Relaxed structures from a DFT study of these cases:
- an O vacancy with added F near the interface of amorphous HfO2 on monolayer WSe2
- an O vacancy near the interface of amorphous HfO2 on monolayer WSe2

They can include metastable forms and reference structures, such as a clean host or a free molecule. Learned potentials proposed many of the starting structures, and made any amorphous part.

A periodic cell (H8Hf50O103Se32W16, charge +2), relaxed in HSE06+D3(BJ):
209
Lattice="13.1978 0 0 0 11.4296 0 0 0 20.1295" pbc="T T T"
Se 8.695 0.677 1.539
Se 7.015 3.534 1.538
Se 8.682 6.415 1.537
Se 2.049 0.67 1.609
Se 5.352 0.708 1.601
Se 11.988 0.682 1.579
Se 0.422 3.538 1.584
Se 3.685 3.519 1.606
Se 10.364 3.532 1.551
Se 2.058 6.401 1.609
Se 5.32 6.394 1.569
Se 12.002 6.38 1.592
Se 0.424 9.251 1.588
Se 3.68 9.29 1.607
Se 7.037 9.281 1.566
Se 10.349 9.264 1.565
W 5.372 2.617 3.228
W 8.695 2.586 3.178
W 11.973 2.584 3.235
W 3.695 5.435 3.238
W 10.327 5.439 3.2
W 7.027 5.452 3.172
W 5.362 8.329 3.194
W 8.685 8.315 3.197
W 11.973 8.292 3.231
W 7.046 11.185 3.213
W 10.328 11.165 3.22
W 2.046 2.571 3.255
W 0.415 5.435 3.253
W 2.065 8.309 3.253
W 0.413 11.148 3.257
W 3.708 11.171 3.261
Se 7.076 3.558 4.816
Se 5.381 6.411 4.812
Se 8.667 6.401 4.831
Se 7.028 9.265 4.845
Se 2.056 0.671 4.917
Se 5.4 0.719 4.89
Se 8.689 0.706 4.863
Se 11.957 0.682 4.894
Se 0.4 3.538 4.906
Se 3.692 3.532 4.878
Se 10.309 3.546 4.862
Se 2.053 6.401 4.891
Se 11.949 6.389 4.89
Se 0.407 9.239 4.904
Se 3.734 9.255 4.887
Se 10.318 9.255 4.874
H 6.045 6.58 6.955
H 2.886 5.246 7.118
O 5.501 3.602 7.194
H 8.292 7.212 7.342
H 0.356 0.183 7.529
O 3.476 5.794 7.643
Hf 5.79 1.785 7.848
O 1.018 2.074 7.769
O 0.129 10.707 7.762
O 6.12 6.438 7.909
O 10.972 2.355 7.954
O 8.265 7.866 8.05
O 3.552 8.933 8.007
O 7.39 0.764 8.26
O 4.121 0.775 8.376
O 0.886 7.681 8.439
O 13.089 4.954 8.498
Hf 12.707 3.066 8.604
Hf 5.057 4.742 8.711
Hf 2.811 7.329 8.832
O 10.562 6.271 8.939
O 11.764 8.572 8.892
Hf 2.431 1.879 9.098
O 5.851 9.766 9.249
O 3.265 3.779 9.296
Hf 0.346 9.552 9.281
Hf 3.847 10.333 9.322
Hf 12.578 6.615 9.433
Hf 6.536 7.902 9.377
Hf 9.888 8.125 9.385
Hf 10.013 1.993 9.587
O 5.801 2.764 9.567
O 8.752 3.677 9.593
O 2.017 11.379 9.699
O 4.573 6.886 9.894
Hf 7.751 11.136 9.908
O 9.797 11.247 9.876
O 8.203 9.154 10.023
O 0.819 2.827 10.233
O 6.352 5.206 10.264
O 2.321 8.989 10.268
O 11.763 1.272 10.416
O 11.274 3.581 10.393
O 1.907 6.188 10.521
Hf 9.859 5.133 10.581
O 8.249 1.459 10.899
O 8.923 6.969 10.896
Hf 7.171 3.34 10.99
O 13.183 7.999 10.989
O 13.056 10.593 11.01
Hf 2.243 4.273 11.069
O 3.039 1.899 11.156
O 10.528 8.962 11.25
O 11.591 6.093 11.264
O 4.185 10.731 11.372
O 6.403 7.92 11.494
Hf 11.129 11.032 11.52
O 7.01 10.531 11.738
Hf 5.261 6.146 11.836
Hf 1.73 11.249 11.788
Hf 12.576 2.63 11.882
Hf 1.791 7.782 11.956
O 8.756 4.306 12.065
Hf 8.465 8.704 12.149
O 3.765 4.827 12.175
O 6.287 1.911 12.306
O 0.801 4.205 12.413
O 3.818 7.868 12.395
Hf 4.411 1.268 12.457
O 6.231 4.444 12.639
Hf 11.725 7.652 12.591
O 0.732 1.294 12.733
Hf 5.264 9.393 12.657
O 11.236 1.227 12.828
O 9.347 10.654 12.917
O 1.475 9.582 12.96
Hf 7.625 0.508 13.189
O 2.946 0.259 13.399
O 11.744 3.708 13.394
O 0.506 7.022 13.354
O 11.957 9.582 13.506
O 9.805 8.104 13.577
O 7.101 8.908 13.712
O 5.563 11.315 13.653
O 8.549 2.243 13.763
O 3.728 2.609 13.88
Hf 7.878 4.253 13.915
O 5.279 6.412 13.957
O 11.46 6.238 14.1
O 8.037 6.255 14.104
Hf 13.186 5.077 14.188
Hf 10.498 2.397 14.33
Hf 4.456 4.431 14.375
Hf 1.947 1.692 14.505
O 2.804 5.585 14.557
O 4.72 9.036 14.649
Hf 0.483 9.68 14.791
Hf 10.309 9.992 14.848
O 0.675 3.195 14.893
O 6.338 3.95 15.142
O 9.603 4.245 15.138
Hf 6.646 7.534 15.137
O 7.649 11.333 15.133
Hf 9.785 6.482 15.214
Hf 3.432 7.314 15.246
O 10.165 0.635 15.332
O 1.347 11.351 15.404
Hf 5.6 10.736 15.616
O 1.796 8.494 15.688
O 12.072 10.392 15.848
O 10.278 8.308 16
O 11.481 2.569 16.141
O 13.052 5.221 16.215
O 5.147 6.996 16.346
O 2.354 2.103 16.468
O 4.288 3.977 16.488
O 7.983 6.862 16.462
O 6.611 9.306 16.612
O 6.07 1.119 16.685
O 8.158 2.788 16.896
O 4.01 11.071 16.858
Hf 8.346 0.717 16.954
Hf 0.197 3.246 16.953
Hf 11.427 0.516 17.142
Hf 6.238 3.402 17.111
O 10.172 5.758 17.12
O 2.885 6.665 17.06
O 9.719 10.517 17.093
O 12.679 7.942 17.229
Hf 10.073 3.668 17.333
Hf 1.973 0.182 17.434
O 0.111 1.187 17.569
Hf 1.544 7.987 17.855
Hf 10.796 8.78 17.929
O 9.988 1.595 18.018
Hf 3.243 3.155 18.062
O 6.464 5.15 18.051
Hf 12.314 6.07 18.128
O 11.876 4.012 18.242
Hf 4.703 6.503 18.219
O 1.379 9.957 18.263
O 1.434 3.769 18.362
Hf 8.176 6.417 18.362
Hf 5.093 0.526 18.466
O 7.351 11.42 18.536
O 8.803 8.38 18.635
Hf 7.013 9.397 18.6
O 11.816 10.455 18.646
O 5.233 2.604 18.675
O 3.126 1.17 18.79
H 12.773 10.325 18.793
O 6.417 7.466 18.915
O 3.553 8.086 18.913
O 8.969 4.531 18.964
O 0.812 6.567 18.99
O 3.609 5.004 19.117
O 11.022 7.203 19.101
H 2.69 5.311 19.24
H 4.016 8.91 19.183
O 5.233 10.12 19.203
H 8.452 3.978 19.56

A periodic cell (H8Hf50O103Se32W16, charge +1, net moment 1 μB), relaxed in HSE06+D3(BJ):
209
Lattice="13.1978 0 0 0 11.4296 0 0 0 20.1295" pbc="T T T"
Se 6.948 3.514 1.548
Se 8.615 6.4 1.548
Se 1.984 0.646 1.615
Se 5.286 0.683 1.614
Se 8.627 0.662 1.561
Se 11.917 0.662 1.592
Se 0.346 3.515 1.58
Se 3.618 3.492 1.601
Se 10.285 3.509 1.563
Se 1.986 6.387 1.601
Se 5.261 6.382 1.569
Se 11.921 6.373 1.579
Se 0.355 9.235 1.598
Se 10.279 9.249 1.58
Se 3.615 9.277 1.616
Se 6.977 9.266 1.578
W 5.301 2.598 3.235
W 8.619 2.571 3.2
W 11.901 2.565 3.242
W 0.339 5.418 3.241
W 3.626 5.414 3.225
W 6.957 5.431 3.18
W 10.261 5.422 3.204
W 5.296 8.312 3.201
W 8.618 8.298 3.213
W 11.906 8.273 3.239
W 10.261 11.148 3.238
W 6.978 11.165 3.229
W 1.976 2.553 3.252
W 1.999 8.29 3.26
W 0.346 11.131 3.268
W 3.641 11.152 3.277
Se 6.991 3.543 4.838
Se 5.303 6.389 4.811
Se 8.601 6.375 4.836
Se 1.987 0.661 4.926
Se 5.336 0.703 4.902
Se 8.616 0.689 4.885
Se 11.893 0.669 4.908
Se 0.332 3.526 4.901
Se 3.617 3.52 4.875
Se 10.242 3.532 4.873
Se 1.982 6.369 4.882
Se 11.884 6.368 4.892
Se 0.342 9.221 4.914
Se 3.667 9.23 4.905
Se 6.957 9.243 4.861
Se 10.254 9.235 4.888
H 5.876 6.631 7.01
H 2.867 5.816 7.083
O 5.274 3.53 7.188
H 8.447 7.067 7.306
H 0.369 0.377 7.515
O 3.523 6.138 7.709
O 0.137 10.892 7.721
O 0.979 2.148 7.762
Hf 5.763 1.799 7.912
O 11.017 2.468 7.888
O 6.166 6.301 7.87
O 8.369 7.741 7.99
O 3.957 0.983 8.194
O 2.809 9.45 8.212
O 13.098 5.085 8.495
Hf 12.723 3.213 8.598
O 1.052 7.698 8.576
Hf 4.972 4.764 8.726
O 11.927 8.654 8.909
O 6.084 11.316 8.864
O 10.666 6.408 8.99
Hf 2.381 1.933 9.107
Hf 3.017 7.588 9.1
Hf 0.663 9.678 9.108
O 3.174 3.861 9.213
O 5.082 8.685 9.238
Hf 9.988 8.261 9.287
Hf 4.109 10.534 9.257
Hf 10.061 2.043 9.5
Hf 12.706 6.736 9.535
Hf 6.784 7.487 9.464
O 5.841 2.893 9.556
O 8.809 3.734 9.551
O 9.849 11.259 9.748
O 2.122 0.012 9.825
O 8.101 9.2 9.841
Hf 7.778 11.201 9.902
O 4.336 6.327 10.11
O 0.819 2.911 10.237
O 6.539 5.394 10.189
O 11.796 1.297 10.361
O 11.304 3.614 10.354
Hf 9.898 5.198 10.549
O 1.817 6.24 10.62
O 2.264 9.061 10.642
O 8.789 7.034 10.698
O 8.324 1.515 10.853
Hf 7.265 3.375 10.944
O 13.063 10.541 10.934
O 3.199 2.156 11.124
Hf 2.312 4.313 11.069
O 13.151 7.967 11.19
O 10.482 8.975 11.204
O 4.347 10.785 11.314
O 11.541 6.079 11.352
Hf 11.172 11.052 11.392
O 6.4 7.865 11.556
O 7.093 10.515 11.683
Hf 1.699 10.963 11.842
Hf 12.64 2.597 11.853
Hf 5.266 6.086 11.903
O 8.811 4.358 12.053
Hf 1.752 7.713 12.13
Hf 8.46 8.726 12.071
O 6.314 1.879 12.232
O 3.768 4.76 12.332
Hf 4.405 1.284 12.404
O 0.839 4.198 12.411
O 6.296 4.413 12.535
O 3.843 7.831 12.477
Hf 5.279 9.37 12.618
O 0.768 1.218 12.668
Hf 11.714 7.623 12.658
O 11.261 1.189 12.784
O 9.364 10.662 12.887
Hf 7.628 0.504 13.17
O 1.369 9.467 13.179
O 2.964 0.164 13.328
O 11.755 3.672 13.35
O 9.748 8.041 13.5
O 0.45 7.01 13.556
O 5.601 11.298 13.625
O 8.573 2.236 13.712
O 7.144 8.93 13.685
O 11.923 9.5 13.654
O 3.7 2.493 13.945
Hf 7.863 4.22 13.893
Hf 13.187 5.015 14.149
O 7.99 6.216 14.101
O 11.427 6.173 14.136
O 5.269 6.323 14.056
Hf 10.521 2.374 14.281
Hf 4.345 4.354 14.409
Hf 1.897 1.534 14.467
O 2.759 5.577 14.607
O 4.815 9.003 14.642
O 0.672 3.094 14.846
Hf 10.264 10.019 14.79
O 6.288 3.856 15.075
O 9.592 4.225 15.126
Hf 6.652 7.546 15.101
Hf 0.363 9.417 15.067
O 7.675 11.361 15.12
Hf 9.749 6.477 15.171
O 10.184 0.639 15.325
Hf 3.52 7.279 15.274
O 1.262 11.237 15.444
Hf 5.621 10.736 15.584
O 2.055 8.565 15.777
O 10.201 8.335 15.937
O 11.951 10.342 15.988
O 11.493 2.576 16.121
O 13.141 5.168 16.156
O 7.974 6.867 16.443
O 5.214 7.09 16.415
O 2.307 2.069 16.467
O 4.263 3.953 16.501
O 6.675 9.359 16.61
O 6.085 1.122 16.669
O 12.895 8.016 16.841
O 4.025 11.075 16.831
O 8.149 2.828 16.887
Hf 0.24 3.203 16.913
Hf 8.318 0.755 16.963
Hf 6.221 3.388 17.076
O 10.2 5.799 17.082
O 2.973 6.595 17.095
Hf 11.403 0.557 17.157
O 9.631 10.58 17.166
Hf 10.097 3.7 17.29
Hf 1.962 0.155 17.42
O 0.093 1.18 17.595
Hf 1.687 8.006 17.841
Hf 10.788 8.884 17.817
Hf 12.383 6.116 17.91
O 9.974 1.658 18.017
O 6.466 5.141 18.031
Hf 3.235 3.119 18.069
O 11.909 4.087 18.173
Hf 4.747 6.483 18.245
Hf 8.17 6.426 18.329
O 1.392 9.952 18.301
Hf 5.098 0.506 18.446
O 1.44 3.765 18.352
O 7.328 0.035 18.564
O 8.863 8.366 18.615
Hf 7.073 9.422 18.578
O 5.241 2.583 18.656
O 11.771 10.509 18.689
O 3.131 1.142 18.787
O 9.004 4.571 18.939
O 0.803 6.616 18.881
O 11.251 7.37 18.929
O 6.469 7.482 18.925
O 3.611 8.086 18.942
H 12.717 10.376 18.874
O 3.646 4.962 19.134
H 2.729 5.272 19.238
H 4.105 8.913 19.17
O 5.263 10.091 19.176
H 8.499 4 19.525

A periodic cell (H8Hf50O103Se32W16), relaxed in HSE06+D3(BJ):
209
Lattice="13.1978 0 0 0 11.4296 0 0 0 20.1295" pbc="T T T"
Se 6.948 3.515 1.538
Se 8.616 6.404 1.537
Se 1.983 0.656 1.621
Se 5.284 0.688 1.603
Se 8.63 0.667 1.551
Se 11.923 0.669 1.595
Se 0.355 3.516 1.587
Se 3.62 3.493 1.608
Se 10.292 3.512 1.556
Se 1.987 6.389 1.601
Se 5.256 6.38 1.564
Se 11.924 6.379 1.569
Se 0.357 9.242 1.597
Se 3.61 9.277 1.611
Se 6.972 9.268 1.57
Se 10.281 9.255 1.575
W 5.307 2.596 3.234
W 8.62 2.576 3.19
W 11.905 2.571 3.244
W 0.34 5.424 3.24
W 3.627 5.415 3.228
W 6.958 5.433 3.169
W 10.262 5.428 3.195
W 5.293 8.312 3.193
W 8.617 8.301 3.203
W 11.906 8.278 3.234
W 6.976 11.17 3.216
W 10.262 11.154 3.232
W 1.984 2.559 3.266
W 1.998 8.292 3.259
W 0.348 11.136 3.272
W 3.645 11.153 3.27
Se 6.994 3.551 4.831
Se 5.307 6.39 4.804
Se 8.6 6.379 4.825
Se 6.957 9.248 4.85
Se 1.996 0.659 4.929
Se 5.337 0.697 4.893
Se 8.612 0.693 4.876
Se 11.891 0.672 4.909
Se 0.334 3.533 4.906
Se 3.64 3.522 4.892
Se 10.239 3.539 4.866
Se 1.983 6.372 4.885
Se 11.882 6.373 4.887
Se 0.342 9.222 4.914
Se 3.669 9.233 4.901
Se 10.252 9.24 4.881
H 5.795 6.738 7.019
H 2.804 5.737 7.183
O 5.469 3.46 7.262
H 8.511 7.049 7.311
H 0.382 0.368 7.533
O 3.522 6.122 7.694
O 0.159 10.87 7.7
O 0.972 2.101 7.759
O 11.019 2.528 7.823
O 6.117 6.383 7.855
O 8.431 7.728 7.989
Hf 5.891 1.767 8.158
O 2.835 9.396 8.207
O 4.018 0.949 8.291
O 13.129 5.081 8.461
Hf 12.736 3.208 8.59
O 1.057 7.695 8.55
Hf 5.002 4.763 8.692
O 11.955 8.646 8.921
O 6.065 11.169 8.933
O 10.707 6.392 9.034
Hf 2.396 1.901 9.096
O 3.186 3.801 9.113
Hf 2.993 7.535 9.133
Hf 0.672 9.669 9.106
Hf 10.03 8.251 9.316
O 5.009 8.534 9.349
Hf 4.096 10.482 9.291
Hf 10.028 2.045 9.384
Hf 6.845 7.518 9.462
O 8.827 3.74 9.593
Hf 12.761 6.707 9.566
O 5.787 2.987 9.713
O 9.876 11.273 9.683
O 8.145 9.214 9.848
O 2.113 11.402 9.821
Hf 7.828 11.253 9.904
O 6.492 5.565 10.13
O 11.824 1.339 10.244
O 0.87 2.952 10.212
O 4.058 6.014 10.225
O 11.347 3.65 10.321
Hf 9.945 5.193 10.601
O 1.642 6.248 10.602
O 2.266 9.038 10.631
O 8.835 7.041 10.732
O 13.061 10.57 10.926
Hf 7.358 3.25 10.981
Hf 2.412 4.375 10.987
O 8.451 1.434 11.107
O 3.206 2.135 11.114
O 13.138 8.02 11.209
O 10.507 9.007 11.221
O 4.313 10.767 11.347
Hf 11.177 11.125 11.316
O 11.587 6.076 11.397
O 6.412 7.856 11.574
O 7.084 10.498 11.694
Hf 12.681 2.647 11.795
Hf 1.697 10.967 11.847
Hf 5.267 6.057 11.876
O 8.884 4.308 12.099
Hf 1.738 7.728 12.142
Hf 8.476 8.759 12.072
O 6.311 1.861 12.254
Hf 4.393 1.287 12.422
O 0.916 4.219 12.377
O 6.387 4.427 12.45
O 3.803 4.674 12.387
O 3.843 7.803 12.46
Hf 5.301 9.369 12.597
O 0.766 1.226 12.652
O 11.256 1.263 12.672
Hf 11.723 7.648 12.671
O 9.379 10.651 12.9
Hf 7.655 0.503 13.153
O 1.388 9.468 13.177
O 2.953 0.166 13.343
O 11.798 3.697 13.32
O 9.765 8.064 13.529
O 0.453 7.051 13.583
O 5.604 11.291 13.622
O 7.177 8.94 13.703
O 11.961 9.483 13.726
O 8.571 2.24 13.799
Hf 7.852 4.215 13.9
O 3.693 2.468 13.986
O 5.268 6.289 14.043
Hf 0.036 5.022 14.11
O 7.999 6.211 14.103
Hf 10.549 2.388 14.227
O 11.443 6.184 14.15
Hf 4.272 4.357 14.424
Hf 1.873 1.521 14.463
O 2.704 5.613 14.578
O 4.846 8.991 14.617
O 0.674 3.097 14.831
Hf 10.283 9.976 14.787
O 6.235 3.85 15.045
O 9.603 4.247 15.134
Hf 6.648 7.534 15.067
Hf 0.374 9.352 15.117
O 7.669 11.41 15.14
O 10.391 0.592 15.18
Hf 9.759 6.474 15.168
Hf 3.531 7.303 15.24
O 1.21 11.244 15.449
Hf 5.614 10.749 15.569
O 2.18 8.663 15.775
O 10.206 8.307 15.987
O 11.479 2.595 16.099
O 13.149 5.147 16.122
O 11.946 10.21 16.131
O 7.955 6.894 16.439
O 5.212 7.1 16.396
O 2.279 2.075 16.476
O 4.218 3.986 16.526
O 6.641 9.383 16.629
O 6.05 1.145 16.677
O 13.102 7.895 16.681
O 4.007 11.093 16.818
O 8.107 2.862 16.891
Hf 0.219 3.211 16.896
Hf 8.246 0.781 16.996
Hf 6.173 3.381 17.049
Hf 11.39 0.568 17.079
O 10.156 5.82 17.109
O 2.973 6.58 17.056
O 9.562 10.63 17.052
Hf 10.083 3.72 17.264
Hf 1.92 0.146 17.408
O 0.06 1.178 17.585
Hf 12.408 6.162 17.83
Hf 1.716 7.998 17.816
Hf 10.638 8.968 17.858
O 9.945 1.658 17.953
O 6.453 5.134 18.011
Hf 3.19 3.117 18.079
O 11.894 4.127 18.134
Hf 4.725 6.451 18.208
Hf 8.137 6.412 18.308
O 1.379 9.937 18.286
Hf 5.045 0.513 18.441
O 1.399 3.757 18.365
O 7.28 0.037 18.584
Hf 6.987 9.414 18.591
O 5.203 2.587 18.651
O 8.81 8.393 18.653
O 11.599 10.605 18.745
O 3.09 1.135 18.792
O 11.329 7.475 18.848
O 8.981 4.571 18.938
O 0.802 6.617 18.858
O 6.434 7.465 18.917
O 3.62 8.049 18.943
H 12.522 10.468 19.001
O 3.607 4.964 19.14
H 2.693 5.284 19.243
H 4.104 8.882 19.174
O 5.201 10.097 19.19
H 8.458 3.992 19.499

A periodic cell (FH8Hf50O103Se32W16, net moment 1 μB), relaxed in r2SCAN+rVV10:
210
Lattice="13.1978 0 0 0 11.4296 0 0 0 20.1295" pbc="T T T"
Se 6.917 3.47 1.542
Se 8.584 6.372 1.53
Se 1.957 0.602 1.613
Se 8.591 0.627 1.562
Se 11.886 0.63 1.585
Se 5.272 0.656 1.56
Se 3.59 3.447 1.598
Se 0.317 3.477 1.577
Se 10.255 3.473 1.56
Se 1.961 6.344 1.592
Se 5.238 6.349 1.553
Se 11.892 6.334 1.576
Se 0.321 9.195 1.588
Se 3.58 9.249 1.608
Se 6.951 9.241 1.569
Se 10.253 9.219 1.571
W 5.275 2.524 3.249
W 8.59 2.535 3.214
W 3.605 5.378 3.228
W 6.934 5.399 3.179
W 10.226 5.389 3.211
W 11.874 8.237 3.247
W 5.261 8.28 3.201
W 8.597 8.269 3.218
W 10.237 11.113 3.246
W 6.92 11.153 3.242
W 1.943 2.511 3.261
W 11.872 2.527 3.254
W 0.314 5.382 3.251
W 1.962 8.247 3.261
W 0.305 11.09 3.274
W 3.655 11.135 3.265
Se 5.282 6.357 4.825
Se 1.973 0.611 4.937
Se 11.864 0.633 4.938
Se 8.576 0.655 4.914
Se 0.303 3.489 4.927
Se 3.589 3.48 4.891
Se 6.96 3.491 4.872
Se 10.213 3.5 4.895
Se 1.961 6.334 4.904
Se 8.568 6.346 4.857
Se 11.853 6.331 4.914
Se 0.314 9.181 4.933
Se 3.637 9.204 4.917
Se 6.925 9.21 4.877
Se 10.225 9.203 4.915
Se 5.343 0.686 4.993
H 2.929 5.835 7.033
H 5.891 6.634 7.02
O 5.253 3.491 7.209
H 8.485 7.091 7.283
H 0.402 0.386 7.491
O 3.551 6.132 7.713
O 0.153 10.905 7.722
O 1.004 2.139 7.759
Hf 5.853 1.761 7.866
O 11.032 2.481 7.875
O 6.187 6.296 7.883
O 8.408 7.752 7.988
O 4.018 0.994 8.202
O 2.848 9.441 8.198
F 8.04 1.371 8.31
O 13.132 5.077 8.509
Hf 12.748 3.2 8.603
O 1.074 7.706 8.556
Hf 5.008 4.737 8.734
O 11.963 8.676 8.91
O 6.093 11.265 8.879
O 10.708 6.421 9.013
Hf 2.424 1.928 9.091
Hf 3.032 7.572 9.097
Hf 0.692 9.692 9.104
O 3.203 3.843 9.205
Hf 10.033 8.282 9.283
O 5.087 8.632 9.28
Hf 4.133 10.523 9.259
Hf 10.062 2.049 9.474
O 5.933 2.905 9.548
Hf 6.843 7.484 9.463
O 8.83 3.748 9.573
Hf 12.755 6.736 9.551
O 9.881 11.26 9.74
O 2.142 0.005 9.795
O 8.133 9.219 9.847
Hf 7.805 11.218 9.905
O 0.857 2.922 10.239
O 6.554 5.443 10.196
O 4.236 6.216 10.156
O 11.825 1.315 10.329
O 11.322 3.623 10.352
Hf 9.931 5.206 10.573
O 1.736 6.257 10.609
O 2.282 9.065 10.631
O 8.807 7.041 10.699
O 13.097 10.567 10.933
O 8.368 1.501 10.954
Hf 7.297 3.371 10.966
Hf 2.341 4.359 11.036
O 3.214 2.123 11.12
O 13.154 8.01 11.197
O 10.509 8.982 11.203
O 4.324 10.784 11.329
O 11.585 6.073 11.381
Hf 11.203 11.071 11.38
O 6.413 7.864 11.563
O 7.084 10.523 11.671
Hf 12.669 2.629 11.842
Hf 1.745 10.994 11.829
Hf 5.269 6.088 11.899
O 8.855 4.374 12.086
Hf 1.755 7.745 12.134
Hf 8.468 8.735 12.066
O 6.315 1.904 12.244
Hf 4.415 1.297 12.423
O 0.874 4.23 12.402
O 3.772 4.737 12.355
O 6.321 4.43 12.524
O 3.849 7.832 12.463
Hf 5.288 9.377 12.61
O 0.792 1.239 12.661
Hf 11.72 7.647 12.66
O 11.273 1.222 12.762
O 9.374 10.672 12.87
Hf 7.648 0.525 13.145
O 1.385 9.501 13.167
O 2.983 0.164 13.359
O 11.791 3.705 13.353
O 9.755 8.037 13.484
O 0.457 7.088 13.597
O 11.914 9.542 13.639
O 5.623 11.307 13.623
O 8.574 2.254 13.74
O 7.157 8.941 13.692
Hf 7.862 4.233 13.908
O 3.708 2.498 13.966
O 7.987 6.233 14.091
O 5.251 6.323 14.062
Hf 0.041 5.051 14.153
O 11.454 6.192 14.153
Hf 10.539 2.405 14.263
Hf 4.311 4.371 14.424
Hf 1.902 1.534 14.476
O 2.699 5.6 14.585
O 4.809 9.012 14.632
O 0.7 3.121 14.84
Hf 10.24 10.049 14.79
O 6.265 3.874 15.069
O 9.607 4.252 15.126
Hf 6.654 7.55 15.104
Hf 0.351 9.415 15.053
O 7.713 11.357 15.109
Hf 9.759 6.49 15.16
O 10.216 0.663 15.302
Hf 3.507 7.292 15.269
O 1.242 11.243 15.443
Hf 5.633 10.739 15.577
O 2.06 8.591 15.777
O 10.175 8.353 15.924
O 11.945 10.331 16.001
O 11.513 2.599 16.104
O 13.167 5.188 16.163
O 7.966 6.836 16.444
O 5.205 7.104 16.414
O 2.31 2.081 16.475
O 4.241 3.987 16.514
O 6.083 1.133 16.648
O 6.693 9.351 16.595
O 12.883 8.024 16.83
O 4.02 11.075 16.814
Hf 8.321 0.773 16.949
O 8.147 2.853 16.864
Hf 0.255 3.214 16.907
Hf 11.413 0.577 17.143
Hf 6.215 3.399 17.07
O 10.233 5.827 17.076
O 2.957 6.583 17.081
O 9.631 10.598 17.143
Hf 10.104 3.724 17.267
Hf 1.967 0.15 17.418
O 0.1 1.189 17.597
Hf 1.686 8.009 17.837
Hf 10.815 8.898 17.794
Hf 12.381 6.117 17.916
O 9.978 1.679 17.999
O 6.46 5.142 18.04
Hf 3.231 3.125 18.087
O 11.913 4.09 18.172
Hf 4.743 6.482 18.242
Hf 8.17 6.434 18.341
O 1.395 9.954 18.311
Hf 5.099 0.512 18.444
O 1.433 3.776 18.366
O 7.328 0.051 18.546
O 8.877 8.372 18.587
Hf 7.088 9.431 18.571
O 5.242 2.592 18.65
O 11.747 10.539 18.692
O 3.129 1.138 18.79
O 9.017 4.575 18.918
O 0.81 6.619 18.882
O 11.27 7.399 18.933
O 6.467 7.495 18.908
O 3.608 8.092 18.915
H 12.682 10.421 18.944
O 3.641 4.97 19.139
O 5.26 10.084 19.14
H 4.105 8.924 19.155
H 2.723 5.285 19.267
H 8.526 3.995 19.517
